Relaxed point defects in Ti3NbC (C2/m)

Each is one defect in a periodic cell, named by the atoms that it adds and removes. Nearby atoms may have rearranged, and its site needn't be the most stable one. Unless it was free, the lattice is the bulk crystal's, which may come from another functional.

One interstitial Ga atom (C16GaNb16Ti48), relaxed in r2SCAN with the lattice free:
81
Lattice="-2.9271 8.604 7.1311 5.8149 0.0063 -14.2857 -12.8146 0.019 7.2762" pbc="T T T"
Nb 3.162 2.139 -10.32
Ti 0.432 2.182 -9.56
Ti 2.54 4.304 -8.546
C -0.49 2.163 -7.659
Ti -0.378 4.318 -7.642
C -5.514 0.123 -7.484
Ti 1.396 2.143 -6.751
Ti -3.565 0.038 -6.712
C -3.457 2.142 -6.734
C 1.511 4.31 -6.719
Ti 1.35 6.449 -6.654
Ti -5.709 2.14 -6.373
Ti -1.494 2.087 -5.851
Ti -1.599 6.37 -5.614
Ti 0.648 4.26 -4.818
Ti 0.605 8.498 -4.605
Nb -3.951 2.12 -4.45
Ga -2.062 0.027 -4.047
Nb -6.943 2.119 -3.858
Nb -2.056 4.223 -3.789
Nb -2.135 8.531 -3.85
Nb -0.166 2.171 -3.33
Nb 0.066 6.304 -3.095
Nb -4.804 4.228 -2.992
Ti -2.631 6.35 -2.325
Ti -7.536 0.031 -2.175
Ti -7.527 4.207 -2.217
Ti -2.662 1.905 -2.082
Ti -5.395 6.407 -1.362
Ti -0.39 8.575 -1.416
Ti -0.435 0.104 -1.277
Ti -0.386 4.137 -1.256
Ti -5.369 2.102 -1.179
Ti -3.281 8.596 -0.586
C -3.488 6.429 -0.431
Ti -8.296 2.155 -0.251
C -8.402 4.338 -0.308
Ti -3.356 4.278 -0.339
Ti -8.301 6.483 -0.348
C -3.503 2.146 -0.193
Ti -1.57 6.445 0.425
C -1.428 8.593 0.404
C -6.371 6.507 0.52
Ti -6.513 4.335 0.61
C -1.456 4.297 0.552
Ti -1.624 2.133 0.73
C -6.399 2.165 0.665
Ti -4.46 6.554 1.374
Ti -9.419 4.337 1.53
Ti -4.53 2.187 1.621
Ti -9.473 8.428 1.652
Ti -2.379 8.608 2.246
Ti -2.335 4.384 2.482
Ti -7.15 6.577 2.489
Ti -7.341 2.194 2.556
Nb -10.129 2.199 3.289
Nb -9.976 6.475 3.339
Nb -5 4.473 3.353
Nb -7.669 4.463 3.987
Nb -3.053 6.512 3.964
Nb -7.64 8.605 4.22
Ti -10.445 4.519 4.824
Ti -5.599 6.753 4.945
Ti -8.132 2.175 5.674
Ti -10.783 2.156 5.872
Ti -8.29 6.508 5.913
C -6.396 6.432 6.849
C -11.316 4.169 6.872
Ti -11.227 6.42 6.866
C -11.343 8.579 6.854
Ti -6.356 8.591 7.026
Ti -9.404 4.261 7.689
C -4.361 8.581 7.728
C -9.308 6.415 7.76
Ti -9.469 8.589 7.82
Ti -12.387 8.584 8.683
Ti -12.405 4.472 8.83
Ti -10.2 6.391 9.679
Nb -13.077 6.431 10.488
Nb -10.628 8.545 11.086
Ti -13.437 8.43 11.858
